Relaxed structures from a DFT study of the reaction O-SiHCl2* + NH3 → O-SiHCl(NH2)* + HCl (co-reactant's ligand exchange; following O-H* + SiHCl3 → O-SiHCl2* + HCl; the grafted Si is bonded to one O of the surface) on α-cristobalite SiO2(101) with 4.9 single silanols per nm²

They can include metastable forms and reference structures, such as a clean host or a free molecule. Learned potentials proposed many of the starting structures, and made any amorphous part.

A slab (Cl2H16O64Si33), relaxed in r2SCAN+rVV10 with the first 40 atoms held:
115
Lattice="12.8567 0 0 -2.0524 12.6918 0 0 0 27.5" pbc="T T F"
H 7.08 2.814 6
H 3.353 5.987 6
H -0.375 9.16 6
H 8.755 12.333 6
H 1.73 0.184 6.474
H 10.859 3.357 6.474
H 7.132 6.53 6.474
H 3.405 9.703 6.474
O 5.86 1.102 7.332
O 2.133 4.275 7.332
O 11.262 7.448 7.332
O 7.535 10.621 7.332
Si 6.589 2.542 7.355
Si 2.862 5.715 7.355
Si -0.866 8.888 7.355
Si 8.264 12.061 7.355
Si 2.254 0.294 7.843
O 9.266 0.518 7.774
Si 11.383 3.467 7.843
O 5.539 3.691 7.774
Si 7.656 6.64 7.843
O 1.812 6.864 7.774
Si 3.929 9.813 7.843
O 10.942 10.037 7.774
O 0 2.816 7.898
O 9.129 5.989 7.898
O 5.402 9.162 7.898
O 1.675 12.335 7.898
Si 5.232 0.017 8.345
O 2.383 1.84 8.29
Si 1.505 3.19 8.345
O 11.512 5.013 8.29
Si 10.634 6.363 8.345
O 7.785 8.186 8.29
Si 6.907 9.536 8.345
O 4.058 11.358 8.29
O 7.806 2.577 8.414
O 4.078 5.75 8.414
O 0.351 8.923 8.414
O 9.48 12.096 8.414
Si 9.109 1.722 8.849
Si 10.776 11.237 8.85
O 10.408 2.678 8.863
Si 5.378 4.891 8.853
O 6.679 5.848 8.863
Si 1.65 8.065 8.856
O 2.952 9.021 8.864
O -0.774 12.189 8.866
O 5.249 0.636 9.837
O 1.533 3.837 9.821
O 10.668 7.016 9.818
O 6.909 10.17 9.83
O 5.197 4.296 10.344
O 10.538 10.661 10.338
O 8.944 1.151 10.351
O 1.459 7.5 10.358
O 0.125 2.144 11.242
O 9.194 5.359 11.209
Si 4.595 0.41 11.292
Si 0.876 3.579 11.266
Si 9.991 6.768 11.254
O 5.465 8.542 11.3
Si 6.269 9.945 11.292
O 1.743 11.695 11.292
O 3.594 1.631 11.629
O -0.164 4.768 11.603
O 8.977 7.974 11.592
O 5.276 11.173 11.641
Si 9.442 1.392 11.873
Si 5.685 4.525 11.873
Si 1.936 7.685 11.897
Si 11.062 10.841 11.859
O -0.328 10.19 12.003
O 10.902 0.764 12.137
O 7.158 3.913 12.122
O 3.408 7.072 12.124
O 9.564 2.96 12.232
O 5.802 6.095 12.211
O 2.039 9.245 12.313
O -1.646 12.401 12.25
O 5.766 0.432 12.412
Si 12.459 1.103 12.377
O 2.039 3.623 12.388
Si 8.699 4.317 12.354
O 11.148 6.767 12.385
Si 4.95 7.456 12.396
O 7.45 9.967 12.395
Si 1.187 10.615 12.366
Si -0.392 5.898 12.744
O 8.373 0.647 12.829
Si 3.36 2.768 12.762
O 4.641 3.753 12.839
O 0.884 6.886 12.835
Si 8.755 9.084 12.753
O 10.036 10.068 12.844
Si 5.072 12.323 12.754
O -0.157 1.772 13.843
O 8.921 5.009 13.814
O 1.321 11.336 13.816
O 5.128 8.044 13.894
H 0.753 1.736 14.173
O 2.987 2.089 14.191
H 9.826 4.965 14.156
O -0.755 5.186 14.164
H 6.03 8.173 14.21
O 8.412 8.351 14.164
O 4.921 11.623 14.209
H 8.723 7.446 14.283
H -0.348 4.334 14.352
H 3.542 1.371 14.516
H 1.525 10.789 14.582
Si 4.457 11.683 15.738
Cl 5.463 0.716 16.091
Cl 3.248 10.091 16.164
H 5.602 11.637 16.649

A slab (Cl2H19NO64Si33), relaxed in r2SCAN+rVV10 with the first 40 atoms held:
119
Lattice="12.8567 0 0 -2.0524 12.6918 0 0 0 27.5" pbc="T T F"
H 7.08 2.814 6
H 3.353 5.987 6
H -0.375 9.16 6
H 8.755 12.333 6
H 1.73 0.184 6.474
H 10.859 3.357 6.474
H 7.132 6.53 6.474
H 3.405 9.703 6.474
O 5.86 1.102 7.332
O 2.133 4.275 7.332
O 11.262 7.448 7.332
O 7.535 10.621 7.332
Si 6.589 2.542 7.355
Si 2.862 5.715 7.355
Si -0.866 8.888 7.355
Si 8.264 12.061 7.355
Si 2.254 0.294 7.843
O 9.266 0.518 7.774
Si 11.383 3.467 7.843
O 5.539 3.691 7.774
Si 7.656 6.64 7.843
O 1.812 6.864 7.774
Si 3.929 9.813 7.843
O 10.942 10.037 7.774
O 0 2.816 7.898
O 9.129 5.989 7.898
O 5.402 9.162 7.898
O 1.675 12.335 7.898
Si 5.232 0.017 8.345
O 2.383 1.84 8.29
Si 1.505 3.19 8.345
O 11.512 5.013 8.29
Si 10.634 6.363 8.345
O 7.785 8.186 8.29
Si 6.907 9.536 8.345
O 4.058 11.358 8.29
O 7.806 2.577 8.414
O 4.078 5.75 8.414
O 0.351 8.923 8.414
O 9.48 12.096 8.414
Si 9.11 1.722 8.85
Si 10.776 11.237 8.847
O 10.409 2.678 8.863
Si 5.378 4.893 8.853
O 6.679 5.85 8.863
Si 1.645 8.065 8.851
O 2.955 9.014 8.866
O -0.773 12.188 8.866
O 5.238 0.612 9.849
O 1.552 3.84 9.818
O 10.669 7.02 9.816
O 6.941 10.138 9.843
O 1.406 7.502 10.346
O 10.528 10.66 10.33
O 8.948 1.159 10.355
O 5.203 4.317 10.353
O 0.17 2.111 11.212
O 9.223 5.336 11.195
Si 4.637 0.377 11.33
Si 0.907 3.551 11.262
Si 10.012 6.747 11.256
O 5.479 8.537 11.334
Si 6.306 9.929 11.308
O 1.836 11.638 11.389
O -0.152 4.72 11.61
O 8.988 7.938 11.625
O 5.332 11.178 11.617
O 3.627 1.586 11.687
Si 11.094 10.826 11.836
Si 9.474 1.386 11.871
Si 5.7 4.528 11.881
Si 1.913 7.652 11.872
O -0.304 10.151 11.922
O 3.39 7.008 12.004
O 10.939 0.757 12.104
O 7.177 3.92 12.111
O 9.584 2.951 12.248
O -1.605 12.382 12.239
Si 8.719 4.31 12.35
O 5.804 6.097 12.256
O 2.055 9.192 12.343
O 5.833 0.425 12.423
Si 12.499 1.081 12.353
O 2.067 3.586 12.385
O 11.175 6.734 12.378
Si 4.903 7.429 12.363
O 7.473 9.925 12.431
Si 1.179 10.561 12.416
Si -0.38 5.851 12.747
O 8.434 0.627 12.845
Si 3.392 2.751 12.792
O 4.667 3.745 12.844
O 0.904 6.831 12.836
Si 8.806 9.064 12.774
O 10.065 10.073 12.83
Si 5.131 12.304 12.761
O -0.132 1.764 13.817
O 8.929 5.022 13.803
O 5.016 8.015 13.883
O 1.045 11.136 13.909
H 9.833 4.995 14.149
H 0.762 1.695 14.181
O 3.032 2.132 14.247
O -0.745 5.134 14.164
O 8.591 8.38 14.231
O 5.026 11.542 14.173
H -0.391 4.25 14.311
H 8.63 7.417 14.271
H 4.201 8.25 14.343
H 1.756 11.535 14.431
H 3.682 1.576 14.697
H 6.089 9.232 14.984
H 7.108 10.435 15.415
N 6.245 9.968 15.683
Si 4.722 11.257 15.737
Cl 5.091 0.048 15.841
Cl 3.456 9.654 16.182
H 6.415 9.507 16.573
H 5.393 11.944 16.85

A slab (Cl2H19NO64Si33), relaxed in r2SCAN+rVV10 with the first 40 atoms held:
119
Lattice="12.8567 0 0 -2.0524 12.6918 0 0 0 27.5" pbc="T T F"
H 7.08 2.814 6
H 3.353 5.987 6
H -0.375 9.16 6
H 8.755 12.333 6
H 1.73 0.184 6.474
H 10.859 3.357 6.474
H 7.132 6.53 6.474
H 3.405 9.703 6.474
O 5.86 1.102 7.332
O 2.133 4.275 7.332
O 11.262 7.448 7.332
O 7.535 10.621 7.332
Si 6.589 2.542 7.355
Si 2.862 5.715 7.355
Si -0.866 8.888 7.355
Si 8.264 12.061 7.355
Si 2.254 0.294 7.843
O 9.266 0.518 7.774
Si 11.383 3.467 7.843
O 5.539 3.691 7.774
Si 7.656 6.64 7.843
O 1.812 6.864 7.774
Si 3.929 9.813 7.843
O 10.942 10.037 7.774
O 0 2.816 7.898
O 9.129 5.989 7.898
O 5.402 9.162 7.898
O 1.675 12.335 7.898
Si 5.232 0.017 8.345
O 2.383 1.84 8.29
Si 1.505 3.19 8.345
O 11.512 5.013 8.29
Si 10.634 6.363 8.345
O 7.785 8.186 8.29
Si 6.907 9.536 8.345
O 4.058 11.358 8.29
O 7.806 2.577 8.414
O 4.078 5.75 8.414
O 0.351 8.923 8.414
O 9.48 12.096 8.414
Si 9.111 1.722 8.851
O 10.407 2.681 8.863
Si 5.377 4.891 8.854
O 6.678 5.849 8.862
Si 1.65 8.063 8.85
O 2.95 9.023 8.865
Si 10.778 11.238 8.851
O -0.773 12.19 8.865
O 5.213 0.623 9.848
O 1.522 3.87 9.799
O 10.667 7.019 9.817
O 6.922 10.174 9.827
O 5.201 4.299 10.347
O 1.459 7.468 10.34
O 10.561 10.663 10.345
O 8.963 1.153 10.357
O 0.145 2.174 11.236
Si 0.87 3.623 11.246
O 9.174 5.389 11.22
Si 4.583 0.465 11.329
Si 9.984 6.791 11.253
O 5.429 8.577 11.279
Si 6.256 9.967 11.278
O 1.713 11.76 11.41
O -0.194 4.797 11.572
O 8.978 8.01 11.577
O 5.279 11.212 11.603
O 3.612 1.704 11.669
Si 9.463 1.411 11.878
Si 5.682 4.55 11.876
Si 1.936 7.672 11.872
Si 11.065 10.865 11.87
O 7.15 3.93 12.139
O 3.408 7.065 12.121
O -0.332 10.205 12.063
O 10.928 0.808 12.165
O 9.559 2.983 12.222
O 5.824 6.13 12.175
O 2.051 9.241 12.237
O -1.635 12.427 12.241
O 2.044 3.722 12.339
O 5.79 0.476 12.416
Si 12.492 1.141 12.386
Si 8.692 4.337 12.359
O 11.135 6.791 12.391
Si 4.948 7.471 12.369
O 7.421 9.974 12.403
Si 1.195 10.599 12.407
Si -0.404 5.913 12.729
Si 8.744 9.109 12.744
Si 5.086 12.346 12.735
O 8.4 0.652 12.836
Si 3.333 2.852 12.799
O 0.876 6.9 12.823
O 10.012 10.11 12.843
O 4.633 3.824 12.864
O -0.085 1.814 13.84
O 8.927 5.015 13.825
O 5.151 8.064 13.868
O 1.393 11.143 13.932
H 0.846 1.839 14.124
O -0.754 5.187 14.146
O 2.897 2.236 14.213
H 9.835 4.967 14.157
H 6.063 8.085 14.187
O 8.409 8.361 14.152
O 4.889 11.633 14.177
H -0.34 4.336 14.323
H 8.761 7.473 14.277
H 1.642 10.479 14.581
H 3.569 1.717 14.789
H 2.532 12.639 15.042
H 6.411 10.024 15.475
N 4.611 0.809 15.578
H 5.567 1.143 15.583
Si 5.307 10.978 15.577
Cl 3.661 10.044 16.36
H 4.368 0.582 16.535
Cl 5.863 12.461 16.866

A slab (Cl2H19NO64Si33), relaxed in r2SCAN+rVV10 with the first 40 atoms held:
119
Lattice="12.8567 0 0 -2.0524 12.6918 0 0 0 27.5" pbc="T T F"
H 7.08 2.814 6
H 3.353 5.987 6
H -0.375 9.16 6
H 8.755 12.333 6
H 1.73 0.184 6.474
H 10.859 3.357 6.474
H 7.132 6.53 6.474
H 3.405 9.703 6.474
O 5.86 1.102 7.332
O 2.133 4.275 7.332
O 11.262 7.448 7.332
O 7.535 10.621 7.332
Si 6.589 2.542 7.355
Si 2.862 5.715 7.355
Si -0.866 8.888 7.355
Si 8.264 12.061 7.355
Si 2.254 0.294 7.843
O 9.266 0.518 7.774
Si 11.383 3.467 7.843
O 5.539 3.691 7.774
Si 7.656 6.64 7.843
O 1.812 6.864 7.774
Si 3.929 9.813 7.843
O 10.942 10.037 7.774
O 0 2.816 7.898
O 9.129 5.989 7.898
O 5.402 9.162 7.898
O 1.675 12.335 7.898
Si 5.232 0.017 8.345
O 2.383 1.84 8.29
Si 1.505 3.19 8.345
O 11.512 5.013 8.29
Si 10.634 6.363 8.345
O 7.785 8.186 8.29
Si 6.907 9.536 8.345
O 4.058 11.358 8.29
O 7.806 2.577 8.414
O 4.078 5.75 8.414
O 0.351 8.923 8.414
O 9.48 12.096 8.414
Si 9.109 1.722 8.849
Si 10.774 11.238 8.85
O 10.41 2.678 8.862
Si 5.378 4.892 8.851
O 6.679 5.849 8.863
Si 1.65 8.064 8.854
O 2.95 9.023 8.865
O -0.772 12.185 8.867
O 5.246 0.623 9.84
O 1.547 3.821 9.83
O 10.677 7.016 9.816
O 6.9 10.173 9.829
O 8.939 1.159 10.349
O 5.196 4.31 10.347
O 10.513 10.68 10.342
O 1.472 7.48 10.352
O 0.163 2.097 11.236
O 9.223 5.33 11.194
Si 4.616 0.42 11.307
Si 0.897 3.541 11.275
Si 10.006 6.745 11.252
O 5.454 8.554 11.305
Si 6.261 9.96 11.294
O 1.753 11.708 11.361
O 3.611 1.643 11.626
O -0.152 4.72 11.617
O 8.981 7.942 11.593
O 5.271 11.179 11.657
Si 9.448 1.376 11.872
Si 5.706 4.537 11.868
Si 1.938 7.66 11.893
O -0.335 10.168 11.944
Si 11.051 10.821 11.86
O 10.915 0.743 12.093
O 7.173 3.915 12.097
O 3.416 7.065 12.149
O 9.577 2.942 12.25
O 5.822 6.108 12.215
Si 8.716 4.302 12.348
O 2.035 9.223 12.298
O -1.64 12.37 12.308
O 5.788 0.463 12.417
Si 12.461 1.079 12.374
O 2.046 3.574 12.415
O 11.168 6.74 12.377
Si 4.959 7.46 12.394
O 7.455 9.953 12.383
Si 1.167 10.58 12.362
Si -0.383 5.861 12.747
Si 8.748 9.056 12.746
O 8.402 0.615 12.823
Si 3.403 2.769 12.775
O 4.661 3.777 12.843
O 0.895 6.852 12.829
O 10.04 10.028 12.843
Si 5.077 12.324 12.792
O -0.198 1.785 13.832
O 8.918 5.026 13.796
O 5.159 8.054 13.902
O 1.268 11.062 13.912
O 8.377 8.314 14.148
H 0.677 1.714 14.232
O 3.111 2.06 14.21
H 9.795 4.935 14.192
O -0.731 5.154 14.172
H 6.082 8.161 14.178
O 4.85 11.607 14.211
H 1.129 11.977 14.173
H -0.403 4.259 14.311
H 8.686 7.407 14.259
H 3.842 1.829 14.797
H 2.664 10.235 15.044
H 4.081 9.399 15.166
N 3.495 10.099 15.627
Si 4.487 11.862 15.793
Cl 7.532 1.074 15.96
Cl 2.598 12.685 16.33
H 3.188 9.731 16.521
H 5.273 11.227 16.864

A slab (Cl2H19NO64Si33), relaxed in r2SCAN+rVV10 with the first 40 atoms held:
119
Lattice="12.8567 0 0 -2.0524 12.6918 0 0 0 27.5" pbc="T T F"
H 7.08 2.814 6
H 3.353 5.987 6
H -0.375 9.16 6
H 8.755 12.333 6
H 1.73 0.184 6.474
H 10.859 3.357 6.474
H 7.132 6.53 6.474
H 3.405 9.703 6.474
O 5.86 1.102 7.332
O 2.133 4.275 7.332
O 11.262 7.448 7.332
O 7.535 10.621 7.332
Si 6.589 2.542 7.355
Si 2.862 5.715 7.355
Si -0.866 8.888 7.355
Si 8.264 12.061 7.355
Si 2.254 0.294 7.843
O 9.266 0.518 7.774
Si 11.383 3.467 7.843
O 5.539 3.691 7.774
Si 7.656 6.64 7.843
O 1.812 6.864 7.774
Si 3.929 9.813 7.843
O 10.942 10.037 7.774
O 0 2.816 7.898
O 9.129 5.989 7.898
O 5.402 9.162 7.898
O 1.675 12.335 7.898
Si 5.232 0.017 8.345
O 2.383 1.84 8.29
Si 1.505 3.19 8.345
O 11.512 5.013 8.29
Si 10.634 6.363 8.345
O 7.785 8.186 8.29
Si 6.907 9.536 8.345
O 4.058 11.358 8.29
O 7.806 2.577 8.414
O 4.078 5.75 8.414
O 0.351 8.923 8.414
O 9.48 12.096 8.414
Si 9.111 1.722 8.85
O 10.408 2.68 8.863
Si 5.377 4.891 8.854
O 6.678 5.849 8.862
Si 1.65 8.063 8.85
O 2.95 9.023 8.865
Si 10.778 11.238 8.851
O -0.773 12.189 8.865
O 5.214 0.623 9.848
O 1.521 3.869 9.8
O 10.666 7.019 9.817
O 6.922 10.174 9.827
O 5.202 4.3 10.348
O 1.46 7.47 10.34
O 10.56 10.663 10.344
O 8.963 1.151 10.356
O 0.141 2.177 11.237
Si 0.869 3.624 11.247
O 9.171 5.392 11.222
Si 4.583 0.466 11.327
Si 9.982 6.793 11.253
O 5.429 8.579 11.28
Si 6.256 9.967 11.278
O 1.712 11.761 11.406
O -0.192 4.801 11.573
O 8.979 8.013 11.578
O 5.278 11.214 11.6
O 3.611 1.704 11.666
Si 9.462 1.412 11.877
Si 5.681 4.551 11.877
Si 1.935 7.675 11.873
Si 11.064 10.866 11.869
O 7.15 3.932 12.143
O 3.406 7.069 12.124
O -0.334 10.206 12.062
O 10.926 0.808 12.167
O 9.558 2.984 12.218
O 5.821 6.131 12.177
O 2.048 9.245 12.238
O -1.635 12.428 12.237
O 2.043 3.72 12.341
O 5.788 0.476 12.416
Si 12.491 1.142 12.386
Si 8.692 4.338 12.36
O 11.134 6.792 12.39
Si 4.947 7.473 12.372
O 7.42 9.977 12.403
Si 1.194 10.603 12.405
Si -0.405 5.916 12.73
Si 8.744 9.113 12.744
Si 5.086 12.346 12.733
O 8.399 0.654 12.834
Si 3.332 2.85 12.798
O 0.874 6.904 12.824
O 10.011 10.113 12.843
O 4.632 3.824 12.864
O -0.086 1.809 13.842
O 8.93 5.012 13.827
O 5.153 8.067 13.87
O 1.392 11.157 13.926
H 0.845 1.834 14.125
O -0.758 5.193 14.147
O 2.901 2.231 14.213
H 9.84 4.966 14.155
H 6.065 8.088 14.189
O 8.407 8.366 14.153
O 4.892 11.632 14.174
H -0.334 4.349 14.336
H 8.768 7.482 14.285
H 1.594 10.492 14.59
H 3.575 1.714 14.786
H 2.594 12.659 15.019
H 6.438 10.04 15.464
N 4.63 0.817 15.575
H 5.573 1.185 15.61
Si 5.335 10.995 15.574
Cl 3.704 10.072 16.397
H 4.373 0.557 16.52
Cl 5.915 12.494 16.835

A slab (ClH18NO64Si33), relaxed in r2SCAN+rVV10 with the first 40 atoms held:
117
Lattice="12.8567 0 0 -2.0524 12.6918 0 0 0 27.5" pbc="T T F"
H 7.08 2.814 6
H 3.353 5.987 6
H -0.375 9.16 6
H 8.755 12.333 6
H 1.73 0.184 6.474
H 10.859 3.357 6.474
H 7.132 6.53 6.474
H 3.405 9.703 6.474
O 5.86 1.102 7.332
O 2.133 4.275 7.332
O 11.262 7.448 7.332
O 7.535 10.621 7.332
Si 6.589 2.542 7.355
Si 2.862 5.715 7.355
Si -0.866 8.888 7.355
Si 8.264 12.061 7.355
Si 2.254 0.294 7.843
O 9.266 0.518 7.774
Si 11.383 3.467 7.843
O 5.539 3.691 7.774
Si 7.656 6.64 7.843
O 1.812 6.864 7.774
Si 3.929 9.813 7.843
O 10.942 10.037 7.774
O 0 2.816 7.898
O 9.129 5.989 7.898
O 5.402 9.162 7.898
O 1.675 12.335 7.898
Si 5.232 0.017 8.345
O 2.383 1.84 8.29
Si 1.505 3.19 8.345
O 11.512 5.013 8.29
Si 10.634 6.363 8.345
O 7.785 8.186 8.29
Si 6.907 9.536 8.345
O 4.058 11.358 8.29
O 7.806 2.577 8.414
O 4.078 5.75 8.414
O 0.351 8.923 8.414
O 9.48 12.096 8.414
Si 9.109 1.722 8.848
O 10.408 2.679 8.862
Si 5.378 4.892 8.853
O 6.679 5.849 8.864
Si 1.649 8.065 8.853
O 2.954 9.018 8.865
Si 10.776 11.237 8.852
O -0.774 12.188 8.865
O 5.253 0.629 9.84
O 1.539 3.834 9.822
O 10.671 7.016 9.817
O 6.908 10.164 9.833
O 8.944 1.152 10.348
O 1.449 7.487 10.349
O 10.534 10.667 10.342
O 5.195 4.312 10.35
O 0.132 2.132 11.232
O 9.186 5.361 11.201
Si 4.597 0.39 11.296
Si 0.882 3.567 11.265
Si 9.991 6.764 11.251
O 5.462 8.542 11.313
Si 6.27 9.947 11.295
O 1.749 11.675 11.286
O 3.595 1.612 11.629
O -0.16 4.754 11.602
O 8.979 7.972 11.591
O 5.282 11.176 11.645
Si 9.442 1.398 11.869
Si 5.679 4.524 11.882
Si 1.922 7.677 11.885
Si 11.063 10.839 11.863
O -0.328 10.191 11.994
O 10.901 0.768 12.133
O 7.155 3.919 12.125
O 3.394 7.056 12.112
O 9.565 2.967 12.227
O 5.79 6.094 12.246
Si 8.697 4.321 12.35
O 2.045 9.234 12.294
O -1.651 12.398 12.265
O 5.762 0.415 12.424
Si 12.458 1.102 12.375
O 2.044 3.606 12.39
O 11.146 6.75 12.384
Si 4.929 7.451 12.39
O 7.449 9.959 12.399
Si 1.187 10.606 12.377
Si -0.394 5.882 12.742
O 8.371 0.66 12.823
Si 3.363 2.746 12.764
O 4.637 3.741 12.84
O 0.877 6.878 12.831
Si 8.756 9.078 12.754
O 10.036 10.062 12.845
Si 5.08 12.323 12.766
O -0.161 1.792 13.833
O 8.921 5.017 13.809
O 1.304 11.26 13.847
O 5.071 8.061 13.898
H 0.743 1.741 14.174
O 2.999 2.065 14.194
H 9.825 4.97 14.152
O -0.746 5.161 14.161
H 5.976 8.188 14.214
O 8.407 8.337 14.161
O 4.967 11.632 14.219
H -0.39 4.277 14.305
H 8.713 7.428 14.268
H 3.516 1.308 14.494
H 1.91 10.805 14.48
H 3.612 9.282 15.008
N 3.226 10.077 15.516
Si 4.315 11.395 15.668
Cl 5.259 0.331 16.265
H 2.757 9.753 16.351
H 5.388 11.244 16.662

A slab (ClH18NO64Si33), relaxed in r2SCAN+rVV10 with the first 40 atoms held:
117
Lattice="12.8567 0 0 -2.0524 12.6918 0 0 0 27.5" pbc="T T F"
H 7.08 2.814 6
H 3.353 5.987 6
H -0.375 9.16 6
H 8.755 12.333 6
H 1.73 0.184 6.474
H 10.859 3.357 6.474
H 7.132 6.53 6.474
H 3.405 9.703 6.474
O 5.86 1.102 7.332
O 2.133 4.275 7.332
O 11.262 7.448 7.332
O 7.535 10.621 7.332
Si 6.589 2.542 7.355
Si 2.862 5.715 7.355
Si -0.866 8.888 7.355
Si 8.264 12.061 7.355
Si 2.254 0.294 7.843
O 9.266 0.518 7.774
Si 11.383 3.467 7.843
O 5.539 3.691 7.774
Si 7.656 6.64 7.843
O 1.812 6.864 7.774
Si 3.929 9.813 7.843
O 10.942 10.037 7.774
O 0 2.816 7.898
O 9.129 5.989 7.898
O 5.402 9.162 7.898
O 1.675 12.335 7.898
Si 5.232 0.017 8.345
O 2.383 1.84 8.29
Si 1.505 3.19 8.345
O 11.512 5.013 8.29
Si 10.634 6.363 8.345
O 7.785 8.186 8.29
Si 6.907 9.536 8.345
O 4.058 11.358 8.29
O 7.806 2.577 8.414
O 4.078 5.75 8.414
O 0.351 8.923 8.414
O 9.48 12.096 8.414
Si 9.109 1.722 8.847
O 10.408 2.679 8.863
Si 5.378 4.892 8.853
O 6.679 5.849 8.863
Si 1.649 8.065 8.853
O 2.954 9.018 8.865
Si 10.776 11.237 8.851
O -0.774 12.189 8.865
O 5.254 0.629 9.841
O 1.538 3.835 9.822
O 10.67 7.016 9.817
O 6.91 10.164 9.833
O 8.944 1.151 10.347
O 1.448 7.488 10.349
O 10.534 10.666 10.341
O 5.196 4.312 10.351
O 0.129 2.136 11.234
O 9.186 5.363 11.204
Si 4.598 0.391 11.295
Si 0.882 3.569 11.266
Si 9.991 6.767 11.252
O 5.464 8.542 11.314
Si 6.27 9.948 11.295
O 1.747 11.677 11.287
O 3.598 1.615 11.629
O -0.159 4.757 11.604
O 8.98 7.974 11.593
O 5.283 11.177 11.643
Si 9.442 1.396 11.868
Si 5.68 4.525 11.883
Si 1.923 7.678 11.885
Si 11.064 10.841 11.861
O -0.327 10.191 11.995
O 10.901 0.766 12.131
O 7.155 3.919 12.126
O 3.395 7.057 12.112
O 9.566 2.966 12.223
O 5.791 6.095 12.249
O 2.047 9.235 12.294
O -1.648 12.4 12.261
O 5.761 0.414 12.426
Si 12.458 1.102 12.374
O 2.043 3.606 12.391
Si 8.698 4.32 12.35
O 11.146 6.754 12.385
Si 4.93 7.452 12.391
O 7.449 9.961 12.4
Si 1.187 10.607 12.378
Si -0.393 5.886 12.743
O 8.37 0.661 12.823
Si 3.364 2.748 12.764
O 4.639 3.742 12.842
O 0.879 6.881 12.833
Si 8.757 9.082 12.755
O 10.037 10.066 12.846
Si 5.081 12.323 12.765
O -0.164 1.787 13.835
O 8.924 5.01 13.812
O 1.303 11.26 13.848
O 5.068 8.061 13.899
H 0.74 1.733 14.177
O 3 2.064 14.193
H 9.828 4.963 14.154
O -0.747 5.169 14.163
H 5.972 8.189 14.216
O 8.41 8.344 14.164
O 4.97 11.63 14.218
H -0.378 4.292 14.316
H 8.727 7.441 14.28
H 3.525 1.314 14.496
H 1.911 10.806 14.48
H 3.607 9.285 15.012
N 3.224 10.082 15.518
Si 4.317 11.398 15.667
Cl 5.268 0.339 16.263
H 2.755 9.761 16.355
H 5.388 11.245 16.663

A slab (ClH18NO64Si33), relaxed in r2SCAN+rVV10 with the first 40 atoms held:
117
Lattice="12.8567 0 0 -2.0524 12.6918 0 0 0 27.5" pbc="T T F"
H 7.08 2.814 6
H 3.353 5.987 6
H -0.375 9.16 6
H 8.755 12.333 6
H 1.73 0.184 6.474
H 10.859 3.357 6.474
H 7.132 6.53 6.474
H 3.405 9.703 6.474
O 5.86 1.102 7.332
O 2.133 4.275 7.332
O 11.262 7.448 7.332
O 7.535 10.621 7.332
Si 6.589 2.542 7.355
Si 2.862 5.715 7.355
Si -0.866 8.888 7.355
Si 8.264 12.061 7.355
Si 2.254 0.294 7.843
O 9.266 0.518 7.774
Si 11.383 3.467 7.843
O 5.539 3.691 7.774
Si 7.656 6.64 7.843
O 1.812 6.864 7.774
Si 3.929 9.813 7.843
O 10.942 10.037 7.774
O 0 2.816 7.898
O 9.129 5.989 7.898
O 5.402 9.162 7.898
O 1.675 12.335 7.898
Si 5.232 0.017 8.345
O 2.383 1.84 8.29
Si 1.505 3.19 8.345
O 11.512 5.013 8.29
Si 10.634 6.363 8.345
O 7.785 8.186 8.29
Si 6.907 9.536 8.345
O 4.058 11.358 8.29
O 7.806 2.577 8.414
O 4.078 5.75 8.414
O 0.351 8.923 8.414
O 9.48 12.096 8.414
Si 9.108 1.722 8.849
Si 10.78 11.239 8.848
O 10.409 2.677 8.863
Si 5.376 4.892 8.858
O 6.679 5.848 8.864
Si 1.643 8.064 8.851
O 2.954 9.012 8.867
O -0.773 12.192 8.865
O 5.272 0.633 9.836
O 1.551 3.841 9.817
O 10.665 7.018 9.817
O 6.916 10.121 9.853
O 1.371 7.504 10.339
O 10.569 10.672 10.344
O 8.945 1.157 10.354
O 5.195 4.315 10.357
O 0.145 2.127 11.204
O 9.204 5.355 11.211
Si 4.637 0.366 11.291
Si 0.899 3.559 11.258
Si 10.011 6.757 11.261
Si 6.309 9.917 11.334
O 1.832 11.625 11.277
O 5.509 8.521 11.429
O 3.595 1.552 11.629
O -0.151 4.732 11.608
O 9.003 7.963 11.63
O 5.327 11.162 11.655
Si 9.458 1.396 11.871
Si 5.676 4.51 11.895
O 3.394 6.97 11.896
Si 1.929 7.629 11.852
Si -1.741 10.861 11.856
O -0.275 10.213 12.006
O 10.921 0.765 12.118
O 7.16 3.91 12.115
O 9.572 2.962 12.242
O 5.767 6.065 12.308
O 2.073 9.177 12.313
O -1.608 12.419 12.259
O 5.804 0.411 12.415
Si 12.476 1.11 12.357
O 2.061 3.574 12.381
Si 8.698 4.317 12.354
O 11.178 6.744 12.378
Si 4.862 7.405 12.424
O 7.505 9.964 12.429
Si 1.257 10.568 12.366
Si -0.375 5.862 12.748
O 8.407 0.642 12.84
Si 3.37 2.698 12.753
O 4.651 3.679 12.836
O 0.913 6.835 12.834
Si 8.828 9.094 12.773
O 10.092 10.094 12.841
Si 5.113 12.31 12.768
O -0.154 1.811 13.813
O 8.905 5.018 13.814
O 1.4 11.283 13.823
O 4.704 7.91 13.932
H 0.754 1.782 14.148
O 3.004 1.987 14.175
H 9.81 5.004 14.154
O -0.742 5.142 14.163
O 8.619 8.413 14.236
O 4.95 11.626 14.218
H 3.368 1.108 14.326
H -0.412 4.247 14.296
H 8.595 7.449 14.272
H 5.286 8.518 14.44
H 1.881 10.824 14.52
H 7.043 9.598 15.219
N 6.107 9.61 15.614
Si 5.219 11.072 15.698
H 6.095 9.026 16.44
Cl 3.41 10.562 16.544
H 5.793 12.14 16.531
